Relaxed structures from a DFT study of the gas-phase reaction MoO2Br2 + SiH3OSiOSiH3 → MoO2(SiBr(OSiH3)2)Br; second reactant: a molecular model of a twofold Si, surface modeled: silica

They can include metastable forms and fragments. Learned potentials proposed many of the starting structures.

A free molecule (2 Br, 6 H, 1 Mo, 4 O and 3 Si atoms, singlet), relaxed in ωB97X-D3(BJ):
16
pbc="F F F"
Mo 2.227 -0.103 -0.213
Br 3.33 0.119 1.896
O 2.43 1.16 -1.281
O 2.323 -1.553 -1.034
Si -0.887 -1.449 -2.526
H 0.225 -0.947 -3.367
H -0.592 -2.818 -2.042
H -2.16 -1.427 -3.281
O -1.082 -0.435 -1.226
Si -0.276 -0.094 0.123
Br -0.466 -1.742 1.6
O -0.838 1.265 0.784
Si -1.021 1.869 2.316
H -2.152 1.188 2.988
H -1.293 3.318 2.182
H 0.232 1.648 3.081

An intermediate (2 Br, 6 H, 1 Mo, 4 O and 3 Si atoms, singlet), relaxed in ωB97X-D3(BJ):
16
pbc="F F F"
Mo 1.264 1.265 -0.906
Br -1.221 0.547 -1.839
Br 1.237 2.626 -2.948
O 1.445 2.293 0.403
O 2.546 0.194 -1.002
Si 0.723 -2.91 -0.854
H 0.91 -2.316 -2.199
H 2.024 -3.098 -0.177
H -0.016 -4.188 -0.946
O -0.214 -1.877 0.06
Si -0.355 -0.283 0.141
O -1.288 0.14 1.373
Si -1.676 1.602 2.077
H -3.017 1.443 2.681
H -1.696 2.645 1.024
H -0.665 1.917 3.11

An intermediate (2 Br, 6 H, 1 Mo, 4 O and 3 Si atoms, singlet), relaxed in ωB97X-D3(BJ):
16
pbc="F F F"
Mo 1.25 1.147 -1.247
Br -0.313 2.388 0.331
Br 1.409 -1.391 -1.424
O 0.702 1.603 -2.776
O 2.784 1.589 -0.703
Si -2.674 -0.436 -1.507
H -1.965 0.366 -2.53
H -3.034 -1.772 -2.033
H -3.875 0.273 -1.012
O -1.655 -0.669 -0.207
Si -0.185 -0.192 0.184
O 0.212 -0.694 1.644
Si 1.562 -0.575 2.616
H 2.573 0.26 1.926
H 2.071 -1.945 2.845
H 1.138 0.047 3.89
